Relaxed structures: F-43m AlP(100) on I-42m Cu2ZnSiTe4(001)

10 cells of AlP(100) on 4 of Cu2ZnSiTe4(001), with [02-1] along [100]; the film is strained by −2.6% and −2.6% in the plane and +2.5% along its normal. The learned potential PET-MAD placed the film on the substrate, for up to three pairs of terminations. DFT then relaxed up to 6 Å on each side of the interface, with the rest of the substrate held and the rest of the film rigid, and the same atoms of each slab alone.

The interface (70 Al, 32 Cu, 70 P, 16 Si, 64 Te and 16 Zn atoms), relaxed in r2SCAN+rVV10:
268
Lattice="11.9041 0 0 0 11.9041 0 0 0 56" pbc="T T F"
Cu 2.96 0.035 7.447
Cu 8.912 0.035 7.447
Cu 2.96 5.987 7.447
Cu 8.912 5.987 7.447
Te 4.754 1.608 7.584
Te 10.706 1.608 7.584
Te 1.218 4.357 7.584
Te 7.17 4.357 7.584
Te 4.754 7.56 7.584
Te 10.706 7.56 7.584
Te 1.218 10.309 7.584
Te 7.17 10.309 7.584
Zn 2.974 2.969 9.085
Zn 8.926 2.969 9.085
Zn 2.974 8.921 9.085
Zn 8.926 8.921 9.085
Si 5.948 -0.001 9.158
Si 11.9 -0.001 9.158
Si 5.948 5.951 9.158
Si 11.9 5.951 9.158
Te 1.46 1.437 10.685
Te 7.412 1.437 10.685
Te 4.487 4.514 10.682
Te 10.439 4.514 10.682
Te 1.46 7.389 10.685
Te 7.412 7.389 10.685
Te 4.487 10.466 10.682
Te 10.439 10.466 10.682
Cu 2.976 0 12.113
Cu 8.928 0 12.113
Cu 0 2.976 12.113
Cu 5.952 2.976 12.113
Cu 2.976 5.952 12.113
Cu 8.928 5.952 12.113
Cu 0 8.928 12.113
Cu 5.952 8.928 12.113
Te 4.416 1.536 13.538
Te 10.368 1.536 13.538
Te 1.536 4.416 13.538
Te 7.488 4.416 13.538
Te 4.416 7.488 13.538
Te 10.368 7.488 13.538
Te 1.536 10.368 13.538
Te 7.488 10.368 13.538
Zn 0 0 15.074
Zn 5.952 0 15.074
Si 2.976 2.976 15.074
Si 8.928 2.976 15.074
Zn 0 5.952 15.074
Zn 5.952 5.952 15.074
Si 2.976 8.928 15.074
Si 8.928 8.928 15.074
Te 1.536 1.536 16.61
Te 7.488 1.536 16.61
Te 4.416 4.416 16.61
Te 10.368 4.416 16.61
Te 1.536 7.488 16.61
Te 7.488 7.488 16.61
Te 4.416 10.368 16.61
Te 10.368 10.368 16.61
Cu 2.976 0 18.035
Cu 8.928 0 18.035
Cu 0 2.976 18.035
Cu 5.952 2.976 18.035
Cu 2.976 5.952 18.035
Cu 8.928 5.952 18.035
Cu 0 8.928 18.035
Cu 5.952 8.928 18.035
Te 4.512 1.44 19.461
Te 10.464 1.44 19.461
Te 1.44 4.512 19.461
Te 7.392 4.512 19.461
Te 4.512 7.392 19.461
Te 10.464 7.392 19.461
Te 1.44 10.464 19.461
Te 7.392 10.464 19.461
Si 0 0 20.997
Si 5.952 0 20.997
Zn 2.976 2.976 20.997
Zn 8.928 2.976 20.997
Si 0 5.952 20.997
Si 5.952 5.952 20.997
Zn 2.976 8.928 20.997
Zn 8.928 8.928 20.997
Te 1.44 1.44 22.533
Te 7.392 1.44 22.533
Te 4.512 4.512 22.533
Te 10.464 4.512 22.533
Te 1.44 7.392 22.533
Te 7.392 7.392 22.533
Te 4.512 10.464 22.533
Te 10.464 10.464 22.533
Cu 2.976 0 23.958
Cu 8.928 0 23.958
Cu 0 2.976 23.958
Cu 5.952 2.976 23.958
Cu 2.976 5.952 23.958
Cu 8.928 5.952 23.958
Cu 0 8.928 23.958
Cu 5.952 8.928 23.958
Te 1.501 10.39 25.341
Te 10.425 1.49 25.389
Te 4.393 1.561 25.374
Te 1.491 4.433 25.385
Te 7.474 4.434 25.387
Te 4.468 7.458 25.356
Te 10.315 7.519 25.425
Te 7.44 10.422 25.378
Si 2.836 8.785 26.779
Si 9 3.022 26.867
Si 3.028 3.088 26.916
Si 8.877 9.008 26.943
Zn 5.69 11.761 26.887
Zn 0.262 0.169 26.974
Zn 11.704 5.833 27.005
Zn 6.075 6.051 27.031
Te 7.515 1.361 28.257
Te 1.644 7.212 28.321
Te 4.382 4.599 28.442
Te 4.329 10.065 28.423
Te 10.441 10.525 28.417
Te 1.736 1.626 28.648
Te 10.236 4.285 28.58
Te 7.633 7.633 28.691
Cu 5.893 2.928 29.497
Cu 0.175 8.841 29.457
Al 3.207 11.654 30.331
Cu 6.544 9.71 30.354
Cu 11.707 1.212 30.573
Al 7.859 2.102 30.818
Al 10.346 9.499 31
Al 5.701 7.241 31.165
P 2.77 3.872 31.638
P 3.539 7.578 31.575
P 5.078 11.034 31.582
P 1.424 0.255 31.696
P 9.849 1.555 31.69
P 10.73 5.215 31.699
P 7.606 6.202 31.711
P 0.393 8.6 31.717
P 5.929 2.828 31.754
P 8.319 9.952 31.767
Al 0.815 4.538 32.441
Al 2.148 2.099 33.038
Al 3.321 5.708 33.025
Al 4.305 9.281 33.025
Al 5.589 0.906 33.069
Al 10.206 3.414 33.107
Al 6.724 4.571 33.141
Al 11.384 6.941 33.115
Al 0.8 10.431 33.132
Al 9.111 11.711 33.126
Al 7.941 8.059 33.153
P 0.235 2.754 34.414
P 1.395 6.28 34.429
P 7.341 0.371 34.534
P 3.822 1.489 34.533
P 6.106 8.715 34.484
P 2.583 9.855 34.525
P 10.918 11.1 34.504
P 8.486 3.932 34.571
P 4.964 5.14 34.574
P 9.706 7.546 34.597
Al 11.515 0.976 35.904
Al 7.925 2.139 35.942
Al 4.365 3.318 35.914
Al 0.8 4.521 35.907
Al 9.123 5.72 35.937
Al 5.562 6.941 35.923
Al 1.984 8.074 35.909
Al 10.325 9.338 35.942
Al 6.74 10.469 35.908
Al 3.172 11.639 35.929
P 1.389 0.361 37.325
P 9.722 1.552 37.325
P 6.151 2.742 37.325
P 2.579 3.933 37.325
P 10.912 5.123 37.325
P 7.341 6.314 37.325
P 3.77 7.504 37.325
P 0.199 8.694 37.325
P 8.532 9.885 37.325
P 4.96 11.075 37.325
Al 5.556 0.957 38.724
Al 1.984 2.147 38.724
Al 10.317 3.337 38.724
Al 6.746 4.528 38.724
Al 3.175 5.718 38.724
Al 11.508 6.909 38.724
Al 7.936 8.099 38.724
Al 4.365 9.29 38.724
Al 0.794 10.48 38.724
Al 9.127 11.67 38.724
P 7.341 0.361 40.123
P 3.77 1.552 40.123
P 0.199 2.742 40.123
P 8.532 3.933 40.123
P 4.96 5.123 40.123
P 1.389 6.314 40.123
P 9.722 7.504 40.123
P 6.151 8.694 40.123
P 2.579 9.885 40.123
P 10.912 11.075 40.123
Al 11.508 0.957 41.523
Al 7.936 2.147 41.523
Al 4.365 3.337 41.523
Al 0.794 4.528 41.523
Al 9.127 5.718 41.523
Al 5.556 6.909 41.523
Al 1.984 8.099 41.523
Al 10.317 9.29 41.523
Al 6.746 10.48 41.523
Al 3.175 11.67 41.523
P 1.389 0.361 42.922
P 9.722 1.552 42.922
P 6.151 2.742 42.922
P 2.579 3.933 42.922
P 10.912 5.123 42.922
P 7.341 6.314 42.922
P 3.77 7.504 42.922
P 0.199 8.694 42.922
P 8.532 9.885 42.922
P 4.96 11.075 42.922
Al 5.556 0.957 44.331
Al 1.986 2.147 44.306
Al 10.318 3.338 44.331
Al 6.748 4.528 44.306
Al 3.175 5.719 44.331
Al 11.509 6.909 44.306
Al 7.937 8.1 44.331
Al 4.367 9.29 44.306
Al 0.794 10.48 44.331
Al 9.129 11.671 44.306
P 7.361 0.357 45.711
P 3.752 1.558 45.714
P 0.218 2.738 45.711
P 8.514 3.939 45.714
P 4.98 5.118 45.711
P 1.372 6.32 45.714
P 9.742 7.499 45.711
P 6.133 8.701 45.714
P 2.599 9.88 45.711
P 10.895 11.081 45.714
Al 11.511 0.959 47.135
Al 7.938 2.147 47.135
Al 4.369 3.34 47.135
Al 0.795 4.528 47.135
Al 9.131 5.72 47.135
Al 5.557 6.909 47.135
Al 1.988 8.101 47.135
Al 10.319 9.29 47.135
Al 6.75 10.482 47.135
Al 3.176 11.67 47.135
P 1.3 0.09 48.58
P 9.818 1.832 48.58
Al 1.99 2.151 48.596
P 6.062 2.471 48.58
P 2.675 4.213 48.58
Al 6.751 4.532 48.596
P 10.823 4.851 48.58
P 7.437 6.593 48.58
Al 11.513 6.913 48.596
P 3.681 7.232 48.58
P 0.294 8.974 48.58
Al 4.37 9.293 48.596
P 8.443 9.613 48.58
P 5.056 11.355 48.58
Al 9.132 11.674 48.596

The strained slab of F-43m AlP(100) alone (70 Al and 70 P atoms), relaxed in r2SCAN+rVV10:
140
Lattice="11.9041 0 0 0 11.9041 0 0 0 30.24" pbc="T T F"
Al 7.92 2.145 6.561
Al 0.778 4.525 6.56
Al 5.539 6.907 6.562
Al 10.301 9.288 6.561
Al 3.158 11.668 6.56
P 1.092 0.453 6.654
P 9.986 1.456 6.653
P 5.853 2.833 6.654
P 2.844 3.837 6.654
P 10.616 5.214 6.656
P 7.606 6.218 6.655
P 3.473 7.596 6.656
P 0.463 8.6 6.654
P 8.234 9.977 6.655
P 5.225 10.98 6.653
Al 5.539 0.955 8.112
Al 1.968 2.145 8.112
Al 10.301 3.335 8.112
Al 6.729 4.525 8.112
Al 3.158 5.716 8.113
Al 11.492 6.908 8.111
Al 7.92 8.098 8.112
Al 4.349 9.289 8.112
Al 0.778 10.479 8.112
Al 9.11 11.669 8.112
P 7.328 0.37 9.532
P 3.75 1.539 9.532
P 0.186 2.75 9.532
P 8.512 3.92 9.532
P 4.947 5.131 9.532
P 1.369 6.301 9.532
P 9.709 7.512 9.532
P 6.131 8.682 9.532
P 2.566 9.893 9.532
P 10.892 11.062 9.532
Al 11.491 0.954 10.925
Al 7.92 2.145 10.939
Al 4.349 3.335 10.925
Al 0.778 4.525 10.939
Al 9.111 5.716 10.925
Al 5.539 6.906 10.939
Al 1.968 8.097 10.925
Al 10.301 9.287 10.939
Al 6.73 10.477 10.925
Al 3.159 11.668 10.939
P 1.373 0.357 12.333
P 9.705 1.548 12.333
P 6.134 2.738 12.333
P 2.563 3.929 12.333
P 10.896 5.119 12.333
P 7.325 6.309 12.333
P 3.753 7.5 12.333
P 0.182 8.69 12.333
P 8.515 9.88 12.333
P 4.944 11.071 12.333
Al 5.539 0.952 13.733
Al 1.968 2.143 13.733
Al 10.301 3.333 13.733
Al 6.729 4.524 13.733
Al 3.158 5.714 13.733
Al 11.491 6.905 13.733
Al 7.92 8.095 13.733
Al 4.348 9.285 13.733
Al 0.777 10.476 13.733
Al 9.11 11.666 13.733
P 7.325 0.357 15.132
P 3.753 1.548 15.132
P 0.182 2.738 15.132
P 8.515 3.929 15.132
P 4.944 5.119 15.132
P 1.373 6.309 15.132
P 9.705 7.5 15.132
P 6.134 8.69 15.132
P 2.563 9.88 15.132
P 10.896 11.071 15.132
Al 11.491 0.952 16.532
Al 7.92 2.143 16.532
Al 4.348 3.333 16.532
Al 0.777 4.524 16.532
Al 9.11 5.714 16.532
Al 5.539 6.905 16.532
Al 1.968 8.095 16.532
Al 10.301 9.285 16.532
Al 6.729 10.476 16.532
Al 3.158 11.666 16.532
P 1.373 0.357 17.931
P 9.705 1.548 17.931
P 6.134 2.738 17.931
P 2.563 3.929 17.931
P 10.896 5.119 17.931
P 7.325 6.309 17.931
P 3.753 7.5 17.931
P 0.182 8.69 17.931
P 8.515 9.88 17.931
P 4.944 11.071 17.931
Al 5.539 0.953 19.34
Al 1.97 2.143 19.315
Al 10.301 3.334 19.34
Al 6.731 4.524 19.315
Al 3.158 5.715 19.34
Al 11.493 6.905 19.315
Al 7.92 8.095 19.34
Al 4.35 9.286 19.315
Al 0.778 10.476 19.34
Al 9.112 11.666 19.315
P 7.344 0.353 20.72
P 3.736 1.554 20.723
P 0.202 2.733 20.72
P 8.497 3.935 20.723
P 4.963 5.114 20.72
P 1.355 6.316 20.723
P 9.725 7.495 20.72
P 6.117 8.696 20.723
P 2.583 9.876 20.72
P 10.878 11.077 20.723
Al 11.495 0.955 22.144
Al 7.921 2.143 22.144
Al 4.352 3.335 22.144
Al 0.779 4.524 22.144
Al 9.114 5.716 22.144
Al 5.54 6.905 22.144
Al 1.972 8.097 22.144
Al 10.302 9.285 22.144
Al 6.733 10.478 22.144
Al 3.16 11.666 22.144
P 1.284 0.086 23.589
P 9.801 1.827 23.589
Al 1.973 2.147 23.605
P 6.045 2.466 23.589
P 2.659 4.208 23.589
Al 6.735 4.528 23.605
P 10.807 4.847 23.589
P 7.42 6.589 23.589
Al 11.496 6.908 23.605
P 3.664 7.228 23.589
P 0.278 8.97 23.589
Al 4.354 9.289 23.605
P 8.426 9.609 23.589
P 5.04 11.351 23.589
Al 9.115 11.67 23.605

The interface (70 Al, 32 Cu, 70 P, 16 Si, 64 Te and 16 Zn atoms), relaxed in r2SCAN+rVV10:
268
Lattice="11.9041 0 0 0 11.9041 0 0 0 57.6" pbc="T T F"
Cu 2.96 0.035 6.966
Cu 8.912 0.035 6.966
Cu 2.96 5.987 6.966
Cu 8.912 5.987 6.966
Te 4.754 1.608 7.102
Te 10.706 1.608 7.102
Te 1.218 4.357 7.102
Te 7.17 4.357 7.102
Te 4.754 7.56 7.102
Te 10.706 7.56 7.102
Te 1.218 10.309 7.102
Te 7.17 10.309 7.102
Zn 2.974 2.969 8.604
Zn 8.926 2.969 8.604
Zn 2.974 8.921 8.604
Zn 8.926 8.921 8.604
Si 5.948 -0.001 8.676
Si 11.9 -0.001 8.676
Si 5.948 5.951 8.676
Si 11.9 5.951 8.676
Te 1.46 1.437 10.204
Te 7.412 1.437 10.204
Te 4.487 4.514 10.201
Te 10.439 4.514 10.201
Te 1.46 7.389 10.204
Te 7.412 7.389 10.204
Te 4.487 10.466 10.201
Te 10.439 10.466 10.201
Cu 2.976 0 11.631
Cu 8.928 0 11.631
Cu 0 2.976 11.631
Cu 5.952 2.976 11.631
Cu 2.976 5.952 11.631
Cu 8.928 5.952 11.631
Cu 0 8.928 11.631
Cu 5.952 8.928 11.631
Te 4.416 1.536 13.056
Te 10.368 1.536 13.056
Te 1.536 4.416 13.056
Te 7.488 4.416 13.056
Te 4.416 7.488 13.056
Te 10.368 7.488 13.056
Te 1.536 10.368 13.056
Te 7.488 10.368 13.056
Zn 0 0 14.592
Zn 5.952 0 14.592
Si 2.976 2.976 14.592
Si 8.928 2.976 14.592
Zn 0 5.952 14.592
Zn 5.952 5.952 14.592
Si 2.976 8.928 14.592
Si 8.928 8.928 14.592
Te 1.536 1.536 16.128
Te 7.488 1.536 16.128
Te 4.416 4.416 16.128
Te 10.368 4.416 16.128
Te 1.536 7.488 16.128
Te 7.488 7.488 16.128
Te 4.416 10.368 16.128
Te 10.368 10.368 16.128
Cu 2.976 0 17.554
Cu 8.928 0 17.554
Cu 0 2.976 17.554
Cu 5.952 2.976 17.554
Cu 2.976 5.952 17.554
Cu 8.928 5.952 17.554
Cu 0 8.928 17.554
Cu 5.952 8.928 17.554
Te 4.512 1.44 18.979
Te 10.464 1.44 18.979
Te 1.44 4.512 18.979
Te 7.392 4.512 18.979
Te 4.512 7.392 18.979
Te 10.464 7.392 18.979
Te 1.44 10.464 18.979
Te 7.392 10.464 18.979
Si 0 0 20.515
Si 5.952 0 20.515
Zn 2.976 2.976 20.515
Zn 8.928 2.976 20.515
Si 0 5.952 20.515
Si 5.952 5.952 20.515
Zn 2.976 8.928 20.515
Zn 8.928 8.928 20.515
Te 1.44 1.44 22.051
Te 7.392 1.44 22.051
Te 4.512 4.512 22.051
Te 10.464 4.512 22.051
Te 1.44 7.392 22.051
Te 7.392 7.392 22.051
Te 4.512 10.464 22.051
Te 10.464 10.464 22.051
Cu 2.976 0 23.476
Cu 8.928 0 23.476
Cu 0 2.976 23.476
Cu 5.952 2.976 23.476
Cu 2.976 5.952 23.476
Cu 8.928 5.952 23.476
Cu 0 8.928 23.476
Cu 5.952 8.928 23.476
Te 4.418 1.522 24.898
Te 1.512 4.435 24.865
Te 7.476 4.402 24.889
Te 4.437 7.472 24.865
Te 10.378 7.504 24.889
Te 1.53 10.385 24.899
Te 10.346 1.525 24.965
Te 7.506 10.382 24.965
Si 2.943 2.976 26.396
Zn 5.928 5.926 26.444
Zn 0.021 5.98 26.446
Si 3.004 8.929 26.397
Zn 5.949 0.04 26.538
Si 8.873 2.989 26.501
Si 8.978 8.917 26.501
Zn 11.902 11.865 26.538
Te 4.256 4.488 27.949
Te 10.244 4.569 27.929
Te 7.607 7.337 27.929
Te 1.593 1.525 27.997
Te 1.688 7.422 27.953
Te 4.351 10.383 27.997
Te 7.466 1.548 28.138
Te 10.381 10.362 28.137
Cu 11.588 2.727 29.078
Cu 6.259 9.179 29.074
Cu 6.051 3.316 29.378
Cu 11.79 8.592 29.378
P 2.964 0 30.544
P 10.029 2.298 30.592
P 7.813 9.61 30.593
P 6.273 5.107 30.682
P 11.559 6.8 30.68
Al 6.051 3.254 32.051
Al 11.778 8.651 32.05
Al 9.698 3.793 32.239
Al 0.956 5.772 32.202
Al 4.968 6.134 32.202
Al 8.132 8.112 32.239
Al 10.604 0.995 32.325
Al 2.552 1.338 32.273
Al 3.37 10.566 32.275
Al 7.224 10.91 32.324
P 4.242 2.473 33.433
P 2.962 5.952 33.405
P 1.681 9.432 33.434
P 8.914 0.001 33.59
P 0.628 1.191 33.598
P 7.796 3.548 33.577
P 11.322 4.756 33.605
P 6.507 7.149 33.604
P 10.033 8.356 33.577
P 5.296 10.712 33.598
Al 4.754 0.669 34.923
Al 3.557 4.177 34.898
Al 2.366 7.727 34.898
Al 1.17 11.235 34.925
Al 8.326 1.779 35.002
Al 0.028 2.973 35.005
Al 7.159 5.342 34.959
Al 10.669 6.562 34.96
Al 5.896 8.931 35.005
Al 9.502 10.126 35.001
P 2.962 0 36.322
P 5.337 4.765 36.335
P 0.587 7.139 36.335
P 6.525 1.193 36.371
P 10.122 2.384 36.377
P 1.818 3.586 36.365
P 8.914 5.952 36.381
P 4.106 8.318 36.365
P 7.706 9.521 36.376
P 11.303 10.711 36.371
Al 10.7 0.595 37.765
Al 2.367 1.786 37.765
Al 5.938 2.976 37.765
Al 9.509 4.167 37.765
Al 1.176 5.357 37.765
Al 4.747 6.547 37.765
Al 8.319 7.738 37.765
Al 11.89 8.928 37.765
Al 3.557 10.118 37.765
Al 7.128 11.309 37.765
P 8.914 0 39.164
P 0.581 1.19 39.164
P 4.152 2.381 39.164
P 7.724 3.571 39.164
P 11.295 4.762 39.164
P 2.962 5.952 39.164
P 6.533 7.143 39.164
P 10.104 8.333 39.164
P 1.772 9.523 39.164
P 5.343 10.714 39.164
Al 4.747 0.595 40.564
Al 8.319 1.786 40.564
Al 11.89 2.976 40.564
Al 3.557 4.167 40.564
Al 7.128 5.357 40.564
Al 10.7 6.547 40.564
Al 2.367 7.738 40.564
Al 5.938 8.928 40.564
Al 9.509 10.118 40.564
Al 1.176 11.309 40.564
P 2.962 0 41.963
P 6.533 1.19 41.963
P 10.104 2.381 41.963
P 1.772 3.571 41.963
P 5.343 4.762 41.963
P 8.914 5.952 41.963
P 0.581 7.143 41.963
P 4.152 8.333 41.963
P 7.724 9.523 41.963
P 11.295 10.714 41.963
Al 10.7 0.595 43.363
Al 2.367 1.786 43.363
Al 5.938 2.976 43.363
Al 9.509 4.167 43.363
Al 1.176 5.357 43.363
Al 4.747 6.547 43.363
Al 8.319 7.738 43.363
Al 11.89 8.928 43.363
Al 3.557 10.118 43.363
Al 7.128 11.309 43.363
P 0.581 1.19 44.741
P 7.723 3.571 44.741
P 2.962 5.951 44.741
P 10.104 8.332 44.741
P 5.343 10.713 44.741
P 4.152 2.379 44.771
P 11.295 4.76 44.771
P 6.533 7.141 44.771
P 1.772 9.522 44.771
P 8.914 11.903 44.771
Al 4.758 0.571 46.15
Al 8.314 1.81 46.149
Al 11.901 2.952 46.15
Al 3.552 4.19 46.149
Al 7.139 5.332 46.15
Al 10.695 6.571 46.149
Al 2.377 7.713 46.15
Al 5.933 8.952 46.149
Al 9.52 10.094 46.15
Al 1.171 11.333 46.149
P 2.965 -0.001 47.56
P 6.537 1.189 47.561
P 10.107 2.38 47.56
P 1.775 3.57 47.561
P 5.346 4.761 47.56
P 8.918 5.951 47.561
P 0.584 7.142 47.56
P 4.156 8.332 47.561
P 7.726 9.523 47.56
P 11.299 10.713 47.561
Al 10.267 0.449 48.882
Al 2.808 1.931 48.882
Al 5.505 2.83 48.882
Al 9.951 4.312 48.882
Al 0.744 5.211 48.882
Al 5.189 6.693 48.882
Al 7.886 7.592 48.882
Al 0.428 9.074 48.882
Al 3.124 9.973 48.882
Al 7.57 11.455 48.882
P 8.916 0.007 50.591
P 4.154 2.388 50.591
P 11.297 4.769 50.591
P 6.535 7.15 50.591
P 1.774 9.53 50.591

The strained slab of F-43m AlP(100) alone (70 Al and 70 P atoms), relaxed in r2SCAN+rVV10:
140
Lattice="11.9041 0 0 0 11.9041 0 0 0 33.6" pbc="T T F"
P 10.083 2.373 6.761
P 5.33 4.762 6.764
P 0.556 7.136 6.764
P 7.702 9.523 6.763
P 2.932 11.899 6.766
Al 10.552 1.026 8.449
Al 9.653 3.732 8.449
Al 8.17 8.173 8.447
Al 2.505 1.353 8.454
Al 5.792 3.413 8.451
Al 1.028 5.789 8.45
Al 4.892 6.116 8.453
Al 0.124 8.493 8.452
Al 3.405 10.554 8.453
Al 7.267 10.876 8.453
P 0.575 1.191 9.787
P 4.152 2.381 9.785
P 7.722 3.574 9.784
P 11.293 4.758 9.786
P 2.959 5.955 9.782
P 6.533 7.143 9.785
P 10.098 8.332 9.784
P 1.767 9.521 9.787
P 5.337 10.717 9.786
P 8.912 11.901 9.785
Al 4.761 0.603 11.206
Al 8.3 1.78 11.2
Al 0 2.981 11.207
Al 3.537 4.162 11.201
Al 7.143 5.363 11.204
Al 10.679 6.54 11.201
Al 2.38 7.742 11.203
Al 5.915 8.922 11.202
Al 9.521 10.122 11.204
Al 1.154 11.302 11.204
P 6.533 1.19 12.61
P 10.101 2.379 12.594
P 1.771 3.57 12.611
P 5.34 4.761 12.593
P 8.912 5.951 12.61
P 0.578 7.141 12.593
P 4.148 8.331 12.611
P 7.718 9.521 12.593
P 11.291 10.711 12.61
P 2.958 11.903 12.594
Al 10.699 0.594 14.002
Al 2.366 1.784 14.002
Al 5.937 2.975 14.002
Al 9.508 4.165 14.002
Al 1.176 5.356 14.002
Al 4.747 6.546 14.002
Al 8.318 7.737 14.002
Al 11.889 8.927 14.002
Al 3.556 10.117 14.002
Al 7.128 11.308 14.002
P 8.913 -0.001 15.401
P 0.58 1.189 15.401
P 4.152 2.38 15.401
P 7.723 3.57 15.401
P 11.294 4.761 15.401
P 2.961 5.951 15.401
P 6.532 7.141 15.401
P 10.104 8.332 15.401
P 1.771 9.522 15.401
P 5.342 10.713 15.401
Al 4.747 0.594 16.801
Al 8.318 1.784 16.801
Al 11.889 2.975 16.801
Al 3.556 4.165 16.801
Al 7.128 5.356 16.801
Al 10.699 6.546 16.801
Al 2.366 7.737 16.801
Al 5.937 8.927 16.801
Al 9.508 10.117 16.801
Al 1.176 11.308 16.801
P 2.961 -0.001 18.2
P 6.532 1.189 18.2
P 10.104 2.38 18.2
P 1.771 3.57 18.2
P 5.342 4.761 18.2
P 8.913 5.951 18.2
P 0.58 7.141 18.2
P 4.152 8.332 18.2
P 7.723 9.522 18.2
P 11.294 10.713 18.2
Al 10.699 0.594 19.6
Al 2.366 1.784 19.6
Al 5.937 2.975 19.6
Al 9.508 4.165 19.6
Al 1.176 5.356 19.6
Al 4.747 6.546 19.6
Al 8.318 7.737 19.6
Al 11.889 8.927 19.6
Al 3.556 10.117 19.6
Al 7.128 11.308 19.6
P 0.58 1.188 20.979
P 4.152 2.378 21.008
P 7.723 3.569 20.979
P 11.294 4.759 21.008
P 2.961 5.95 20.979
P 6.533 7.14 21.008
P 10.103 8.331 20.979
P 1.771 9.521 21.008
P 5.342 10.712 20.979
P 8.913 11.902 21.008
Al 4.758 0.57 22.387
Al 8.313 1.808 22.386
Al 11.9 2.95 22.387
Al 3.552 4.189 22.386
Al 7.138 5.331 22.387
Al 10.694 6.57 22.386
Al 2.377 7.712 22.387
Al 5.932 8.951 22.386
Al 9.519 10.093 22.387
Al 1.171 11.332 22.386
P 6.536 1.188 23.798
P 10.107 2.379 23.798
P 1.775 3.569 23.798
P 5.345 4.76 23.798
P 8.917 5.95 23.798
P 0.583 7.141 23.798
P 4.155 8.331 23.798
P 7.726 9.521 23.798
P 11.298 10.711 23.798
P 2.964 11.902 23.798
Al 10.266 0.448 25.119
Al 2.808 1.93 25.119
Al 5.504 2.829 25.119
Al 9.95 4.311 25.119
Al 0.743 5.21 25.119
Al 5.189 6.692 25.119
Al 7.885 7.59 25.119
Al 0.427 9.073 25.119
Al 3.124 9.971 25.119
Al 7.569 11.453 25.119
P 8.915 0.006 26.828
P 4.154 2.387 26.828
P 11.296 4.768 26.828
P 6.535 7.149 26.828
P 1.773 9.529 26.828
